Relaxed surfaces of K2H5BC4O7 (P212121)

Miller indices refer to the conventional cell with roughly a = 6.5 Å, b = 10.3 Å, c = 13.4 Å. A slab's termination, or an adsorbate's site, needn't be the most stable one. Unless it was free, the lattice is the bulk crystal's, which may come from another functional.

A (001) slab (4 B, 16 C, 20 H, 8 K and 28 O atoms), relaxed in r2SCAN:
76
Lattice="6.4683 0 0 0 10.3036 0 0 0 29.969" pbc="T T F"
H 3.784 4.96 7.251
H 3.463 2.701 7.979
C 3.193 4.774 8.146
O 1.672 6.556 8.259
C 3 3.51 8.533
C 2.646 6.012 8.799
K 5.98 6.103 9.534
C 2.179 3.072 9.697
O 3.276 6.431 9.826
O 2.399 1.905 10.119
O 1.315 3.865 10.184
H 2.805 7.979 10.249
O 2.591 8.926 10.478
H 1.418 0.775 10.86
K 4.485 0.523 11.023
B 1.373 9.096 11.06
H 0.214 3.139 11.177
O 0.864 0.057 11.263
O 0.624 8.014 11.471
O 5.934 2.847 11.78
O 5.777 5.191 11.997
H 6.326 8.322 12.026
B 5.3 3.947 12.305
K 2.067 5.53 12.298
H 5.234 5.948 12.358
O 4.227 7.007 12.952
O 5.145 9.055 13.005
O 4.221 3.811 13.135
H 3.911 2.864 13.247
C 4.276 8.205 13.35
O 3.343 1.37 13.433
K 0.475 1.244 13.835
C 3.208 8.581 14.311
C 3.714 0.763 14.482
H 5.405 5.54 14.461
H 2.579 7.761 14.635
O 1.323 3.972 14.658
C 2.982 9.801 14.795
C 6.216 5.655 15.174
O 4.557 1.18 15.311
H 5.813 7.695 15.334
C 0.48 4.389 15.487
H 2.171 9.916 15.508
C 6.442 6.875 15.658
K 3.709 3.908 16.134
O 0.108 3.782 16.536
C 1.042 7.25 16.619
H 0.677 2.288 16.722
O 0.986 1.341 16.834
O 1.911 6.401 16.964
O 0.993 8.449 17.017
H 2 9.508 17.611
B 2.066 1.205 17.664
K 5.301 9.925 17.671
H 3.091 7.134 17.943
O 2.543 10.264 17.972
O 2.7 2.304 18.189
O 3.858 7.441 18.498
O 4.099 5.095 18.706
H 3.449 2.013 18.792
K 1.251 4.629 18.946
B 4.608 6.36 18.909
H 4.652 4.377 19.109
O 5.825 6.53 19.491
H 6.039 7.477 19.72
O 4.55 1.286 19.785
O 5.633 3.247 19.85
O 0.042 9.024 20.143
C 5.413 2.08 20.272
K 2.746 9.352 20.435
C 5.88 9.444 21.17
C 6.234 1.642 21.436
O 4.906 8.899 21.71
C 6.427 0.378 21.823
H 0.229 2.451 21.991
H 0.55 0.192 22.718

A (101) slab (8 B, 32 C, 40 H, 16 K and 56 O atoms), relaxed in r2SCAN with the first 64 atoms held:
152
Lattice="10.3036 0 0 0 14.7741 0 0 0 27.9438" pbc="T T F"
H 7.782 1.781 11.746
H 9.953 2.719 11.759
O 1.354 0.271 11.893
C 9.523 8.837 11.923
K 0.394 12.295 11.909
O 6.417 4.043 12.121
C 8.598 1.201 12.158
C 9.826 1.718 12.162
C 1.706 8.505 12.329
H 2.873 14.577 12.252
O 3.825 14.334 12.436
O 7.02 14.296 12.432
H 9.493 4.796 12.489
K 4.758 6.21 12.544
B 1.179 4.807 12.598
C 0.781 1.086 12.67
C 0.478 8.826 12.733
K 6.473 10.263 12.656
C 8.206 14.643 12.688
H 2.522 8.538 13.04
B 3.973 13.117 13.048
H 5.963 13.21 12.988
O 10.232 4.91 13.147
K 3.83 2.542 13.341
O 5.224 12.621 13.305
O 2.279 4.939 13.409
O 2.873 12.398 13.444
O 9.039 13.964 13.355
H 7.138 4.298 13.595
O 1.222 1.482 13.778
H 0.351 9.127 13.77
H 3.166 11.546 13.881
H 8.317 12.646 14.063
H 5.502 0.291 14.174
O 6.374 7.935 14.166
H 1.986 5.12 14.348
O 7.431 4.479 14.535
O 8.025 11.794 14.5
K 8.982 6.876 14.603
O 3.887 10.228 14.589
O 0.072 11.571 14.639
O 5.08 4.508 14.797
H 7.673 0.88 14.904
B 9.125 11.075 14.896
H 0.811 10.982 14.956
C 5.629 0.591 15.21
B 6.331 4.611 15.345
C 5.932 8.332 15.274
C 3.054 9.549 15.256
K 1.322 13.929 15.288
K 9.91 3.208 15.4
H 4.341 4.621 15.455
O 1.868 9.896 15.512
O 8.977 9.858 15.508
C 6.858 0.913 15.615
H 8.025 9.615 15.692
O 1.265 5.375 15.823
C 4.674 7.7 15.782
C 3.446 8.217 15.786
C 4.371 0.581 16.021
K 5.545 11.897 16.035
O 6.506 9.146 16.051
H 4.801 6.699 16.185
H 2.63 7.636 16.198
H 7.236 7.084 7.868
H 8.193 0.547 8.2
H 5.422 3.239 8.335
O 6.968 10.802 8.437
O 10.199 14.076 8.664
O 7.507 7.202 8.783
O 7.9 14.643 8.813
O 5.154 7.16 8.949
H 4.883 9.443 8.86
H 2.733 10.113 8.907
H 0.556 13.357 8.916
H 7.62 3.858 9.043
K 9.614 10.285 9.009
C 3.466 10.902 9.044
C 4.745 10.501 9.058
O 3.489 13.306 9.107
C 6.08 11.169 9.233
C 2.833 12.243 9.187
B 8.951 13.807 9.156
K 2.024 0.737 9.414
C 5.595 3.469 9.384
O 1.559 12.201 9.374
H 4.365 7.293 9.528
B 6.348 7.338 9.558
C 6.823 3.808 9.777
K 9.935 6.197 9.868
O 1.167 8.324 10.023
O 8.74 12.748 9.977
H 7.769 12.473 10.106
O 6.264 11.963 10.218
K 5.533 14.529 10.246
C 4.385 3.324 10.251
O 3.979 2.14 10.429
O 3.84 4.364 10.681
O 3.192 7.639 10.745
O 6.477 7.631 10.883
C 2.047 8.132 10.914
H 2.289 4.462 11.016
C 7.234 4.161 11.166
H 7.423 7.698 11.194
O 1.324 4.553 11.262
O 8.428 4.565 11.271
O 9.073 9.954 11.564
O 8.928 7.727 11.797
O 3.776 1.69 16.147
O 3.921 14.238 16.38
H 2.271 1.72 16.75
O 3.276 4.853 16.672
O 6.475 4.865 16.682
C 2.083 5.256 16.778
H 7.44 4.955 16.928
C 7.199 1.286 17.029
O 1.325 1.786 17.061
O 8.344 1.779 17.199
O 8.992 5.054 17.262
O 9.13 7.277 17.515
C 9.537 6.094 17.693
K 0.381 9.663 17.697
O 1.112 12.229 17.726
H 2.617 11.719 17.837
O 6.319 1.094 17.921
O 3.588 11.444 17.966
K 4.783 3.221 18.076
C 1.671 5.61 18.167
B 1.196 2.08 18.386
H 9.517 2.125 18.416
K 7.176 8.681 18.53
C 0.444 5.949 18.56
O 6.711 11.99 18.57
C 0.928 13.023 18.711
B 3.799 10.385 18.788
O 8.641 10.885 18.837
C 7.985 11.949 18.757
H 2.468 5.56 18.901
C 8.618 13.289 18.9
C 9.897 13.691 18.886
K 4.462 13.907 18.935
O 0.002 2.258 18.995
H 5.707 10.835 19.028
H 7.884 14.079 19.037
O 2.749 9.549 19.131
H 10.035 14.749 19.084
O 2.355 2.215 19.161
O 5.047 10.116 19.28
O 1.816 13.39 19.507
H 0.27 6.178 19.609
H 3.041 8.87 19.744
H 2.084 2.334 20.076
